Relaxed structures from a DFT study of Mn at the Σ11 (113)[1-10] symmetric tilt grain boundary in fcc Ir

They can include metastable forms and reference structures, such as a clean host or a free molecule. Learned potentials proposed many of the starting structures, and made any amorphous part.

A slab (153 Ir and 1 Mn atoms, net moment 3.3 μB), relaxed in r2SCAN with the first 21 atoms held:
154
Lattice="9.5158 -4.5086 0 0 9.0173 0 0 0 37.1" pbc="T T F"
Ir 2.036 0.199 17.839
Ir 4.755 0.199 17.839
Ir 7.474 0.199 17.839
Ir 0.677 4.708 17.839
Ir 3.396 4.707 17.839
Ir 6.114 4.707 17.839
Ir 8.833 4.707 17.839
Ir 7.474 -2.278 19.133
Ir 0.677 2.231 19.133
Ir 3.396 2.231 19.133
Ir 6.114 2.231 19.133
Ir 8.833 2.231 19.133
Ir 2.036 6.739 19.133
Ir 4.755 6.739 19.133
Ir 2.036 0.206 20.416
Ir 4.755 0.206 20.416
Ir 7.474 0.206 20.416
Ir 0.677 4.715 20.416
Ir 3.396 4.715 20.416
Ir 6.114 4.715 20.416
Ir 8.833 4.715 20.416
Ir 4.755 -2.209 6.493
Ir 7.473 -2.209 6.493
Ir 0.677 2.3 6.493
Ir 3.395 2.3 6.493
Ir 6.114 2.3 6.493
Ir 8.833 2.3 6.493
Ir 2.036 6.808 6.493
Ir 0.674 -0.187 7.39
Ir 3.393 -0.187 7.39
Ir 6.112 -0.187 7.39
Ir 8.83 -0.187 7.39
Ir 2.033 4.322 7.389
Ir 4.752 4.322 7.389
Ir 7.471 4.322 7.39
Ir 6.114 -2.702 8.666
Ir 8.833 -2.702 8.666
Ir 2.035 1.806 8.666
Ir 4.754 1.806 8.666
Ir 7.473 1.806 8.666
Ir 0.676 6.315 8.666
Ir 3.395 6.315 8.666
Ir 2.037 -0.622 9.793
Ir 4.756 -0.622 9.793
Ir 7.475 -0.622 9.793
Ir 0.678 3.886 9.793
Ir 3.397 3.886 9.793
Ir 6.115 3.886 9.793
Ir 8.834 3.886 9.793
Ir 7.473 -3.082 10.943
Ir 0.675 1.427 10.943
Ir 3.394 1.427 10.943
Ir 6.113 1.427 10.943
Ir 8.832 1.427 10.943
Ir 2.035 5.936 10.943
Ir 4.754 5.936 10.943
Ir 3.394 -1.032 12.098
Ir 6.113 -1.032 12.098
Ir 8.832 -1.032 12.098
Ir 2.035 3.477 12.098
Ir 4.754 3.477 12.098
Ir 7.473 3.477 12.098
Ir 0.676 7.986 12.098
Ir 8.833 -3.488 13.276
Ir 2.036 1.02 13.276
Ir 4.755 1.02 13.276
Ir 7.474 1.02 13.276
Ir 0.677 5.529 13.276
Ir 3.395 5.529 13.276
Ir 6.114 5.529 13.276
Ir 4.754 -1.441 14.425
Ir 7.473 -1.441 14.425
Ir 0.676 3.067 14.425
Ir 3.395 3.067 14.425
Ir 6.114 3.067 14.425
Ir 8.832 3.067 14.425
Ir 2.035 7.576 14.427
Ir 0.676 0.615 15.578
Ir 3.394 0.615 15.578
Ir 6.113 0.615 15.578
Ir 8.832 0.615 15.578
Ir 2.035 5.123 15.579
Ir 4.754 5.124 15.578
Ir 7.473 5.124 15.578
Ir 6.115 -1.843 16.788
Ir 8.834 -1.843 16.788
Ir 2.037 2.666 16.788
Ir 4.756 2.666 16.787
Ir 7.475 2.666 16.788
Ir 0.677 7.175 16.787
Ir 3.397 7.174 16.787
Ir 6.116 -1.835 21.473
Ir 8.834 -1.837 21.47
Ir 2.036 2.671 21.468
Ir 4.754 2.671 21.469
Ir 7.471 2.673 21.474
Ir 0.676 7.18 21.467
Ir 3.396 7.18 21.467
Ir 0.677 0.622 22.689
Ir 3.395 0.621 22.689
Ir 6.114 0.622 22.687
Ir 8.832 0.622 22.687
Ir 2.036 5.129 22.691
Ir 4.756 5.131 22.687
Ir 7.473 5.13 22.687
Ir 4.755 -1.434 23.814
Ir 7.48 -1.432 23.825
Ir 0.68 3.076 23.817
Ir 3.392 3.075 23.817
Ir 6.108 3.076 23.825
Ir 8.834 3.074 23.814
Ir 2.036 7.584 23.814
Ir 8.836 -3.483 24.999
Ir 2.036 1.03 25.009
Ir 4.752 1.025 24.999
Ir 7.472 1.029 25.002
Ir 0.676 5.534 25.004
Ir 3.396 5.534 25.003
Ir 6.116 5.538 25.002
Ir 3.394 -1.028 26.144
Ir 8.825 -1.025 26.14
Ir 4.76 3.485 26.141
Ir 0.676 7.99 26.144
Ir 6.112 -1.023 26.155
Ir 2.035 3.488 26.154
Ir 7.474 3.486 26.155
Ir 7.481 -3.077 27.313
Ir 6.109 1.431 27.312
Ir 8.828 1.433 27.31
Ir 0.675 1.451 27.309
Ir 3.397 1.451 27.309
Ir 2.036 5.94 27.329
Ir 4.76 5.942 27.31
Ir 2.036 -0.659 28.437
Ir 4.742 -0.637 28.421
Ir 7.482 -0.637 28.421
Ir 6.106 3.871 28.422
Ir 8.847 3.87 28.422
Ir 0.696 3.883 28.459
Ir 3.377 3.884 28.459
Ir 2.036 1.833 29.646
Ir 6.123 -2.62 29.709
Ir 8.848 -2.617 29.719
Ir 4.737 1.891 29.719
Ir 7.462 1.889 29.71
Ir 0.668 6.367 29.655
Ir 3.402 6.37 29.654
Ir 0.67 -0.151 30.616
Ir 3.401 -0.152 30.616
Ir 6.101 -0.138 30.596
Ir 8.778 -0.144 30.605
Ir 4.81 4.365 30.605
Ir 7.487 4.37 30.597
Mn 2.037 4.288 30.752

A slab (154 Ir and 1 Mn atoms, net moment 3.6 μB), relaxed in r2SCAN with the first 21 atoms held:
155
Lattice="9.5158 -4.5086 0 0 9.0173 0 0 0 37.1" pbc="T T F"
Ir 2.036 0.199 17.839
Ir 4.755 0.199 17.839
Ir 7.474 0.199 17.839
Ir 0.677 4.708 17.839
Ir 3.396 4.707 17.839
Ir 6.114 4.707 17.839
Ir 8.833 4.707 17.839
Ir 7.474 -2.278 19.133
Ir 0.677 2.231 19.133
Ir 3.396 2.231 19.133
Ir 6.114 2.231 19.133
Ir 8.833 2.231 19.133
Ir 2.036 6.739 19.133
Ir 4.755 6.739 19.133
Ir 2.036 0.206 20.416
Ir 4.755 0.206 20.416
Ir 7.474 0.206 20.416
Ir 0.677 4.715 20.416
Ir 3.396 4.715 20.416
Ir 6.114 4.715 20.416
Ir 8.833 4.715 20.416
Mn 0.677 4.832 5.288
Ir 4.75 -2.204 6.489
Ir 7.456 -2.213 6.476
Ir 0.677 2.308 6.452
Ir 3.413 2.296 6.477
Ir 6.119 2.305 6.49
Ir 8.835 2.313 6.475
Ir 2.035 6.821 6.475
Ir 0.674 -0.175 7.39
Ir 3.398 -0.17 7.385
Ir 6.101 -0.186 7.392
Ir 8.794 -0.191 7.403
Ir 2.07 4.317 7.405
Ir 4.764 4.324 7.391
Ir 7.467 4.338 7.383
Ir 6.112 -2.694 8.664
Ir 8.834 -2.684 8.656
Ir 2.036 1.825 8.656
Ir 4.757 1.814 8.664
Ir 7.477 1.807 8.664
Ir 0.676 6.32 8.662
Ir 3.392 6.316 8.663
Ir 2.038 -0.617 9.782
Ir 4.752 -0.619 9.794
Ir 7.466 -0.619 9.803
Ir 0.677 3.89 9.796
Ir 3.405 3.89 9.803
Ir 6.119 3.89 9.793
Ir 8.833 3.892 9.783
Ir 7.471 -3.079 10.942
Ir 0.676 1.432 10.934
Ir 3.396 1.43 10.942
Ir 6.114 1.43 10.949
Ir 8.833 1.43 10.941
Ir 2.034 5.939 10.941
Ir 4.753 5.94 10.949
Ir 3.393 -1.027 12.097
Ir 6.109 -1.028 12.105
Ir 8.83 -1.027 12.099
Ir 2.038 3.482 12.098
Ir 4.759 3.481 12.105
Ir 7.474 3.481 12.097
Ir 0.676 7.991 12.094
Ir 8.834 -3.485 13.272
Ir 2.034 1.024 13.272
Ir 4.754 1.024 13.272
Ir 7.476 1.023 13.276
Ir 0.677 5.532 13.276
Ir 3.394 5.532 13.275
Ir 6.116 5.532 13.272
Ir 4.753 -1.44 14.427
Ir 7.474 -1.439 14.426
Ir 0.676 3.07 14.425
Ir 3.394 3.069 14.425
Ir 6.114 3.069 14.426
Ir 8.834 3.07 14.424
Ir 2.034 7.578 14.424
Ir 0.676 0.617 15.576
Ir 3.395 0.617 15.577
Ir 6.113 0.617 15.579
Ir 8.832 0.617 15.578
Ir 2.036 5.126 15.578
Ir 4.755 5.126 15.579
Ir 7.472 5.125 15.577
Ir 6.116 -1.841 16.786
Ir 8.834 -1.842 16.787
Ir 2.038 2.667 16.787
Ir 4.757 2.667 16.786
Ir 7.475 2.668 16.786
Ir 0.678 7.175 16.788
Ir 3.397 7.176 16.787
Ir 6.114 -1.836 21.468
Ir 8.833 -1.836 21.468
Ir 2.036 2.672 21.468
Ir 4.755 2.672 21.468
Ir 7.473 2.672 21.468
Ir 0.676 7.181 21.468
Ir 3.395 7.181 21.468
Ir 0.676 0.623 22.69
Ir 3.395 0.623 22.69
Ir 6.114 0.623 22.69
Ir 8.833 0.623 22.69
Ir 2.036 5.132 22.69
Ir 4.755 5.132 22.69
Ir 7.473 5.132 22.69
Ir 4.755 -1.432 23.815
Ir 7.474 -1.432 23.815
Ir 0.677 3.076 23.815
Ir 3.396 3.076 23.815
Ir 6.114 3.076 23.815
Ir 8.833 3.076 23.815
Ir 2.036 7.585 23.815
Ir 8.833 -3.48 25.004
Ir 2.036 1.028 25.004
Ir 4.755 1.029 25.004
Ir 7.474 1.029 25.004
Ir 0.677 5.537 25.004
Ir 3.395 5.537 25.004
Ir 6.114 5.537 25.004
Ir 3.394 -1.022 26.15
Ir 6.113 -1.022 26.151
Ir 8.832 -1.022 26.151
Ir 2.035 3.487 26.151
Ir 4.754 3.487 26.15
Ir 7.472 3.487 26.15
Ir 0.675 7.995 26.151
Ir 7.474 -3.069 27.312
Ir 0.677 1.44 27.311
Ir 3.396 1.44 27.311
Ir 6.114 1.44 27.312
Ir 8.833 1.44 27.311
Ir 2.036 5.948 27.311
Ir 4.755 5.948 27.312
Ir 2.036 -0.64 28.426
Ir 4.755 -0.64 28.426
Ir 7.474 -0.64 28.426
Ir 0.677 3.868 28.426
Ir 3.396 3.868 28.426
Ir 6.114 3.868 28.426
Ir 8.833 3.868 28.426
Ir 6.112 -2.63 29.716
Ir 8.831 -2.63 29.716
Ir 2.034 1.878 29.716
Ir 4.753 1.878 29.716
Ir 7.472 1.878 29.716
Ir 0.675 6.387 29.716
Ir 3.393 6.387 29.716
Ir 0.677 -0.146 30.602
Ir 3.396 -0.146 30.602
Ir 6.114 -0.146 30.602
Ir 8.833 -0.146 30.602
Ir 2.036 4.362 30.603
Ir 4.755 4.363 30.603
Ir 7.474 4.363 30.602
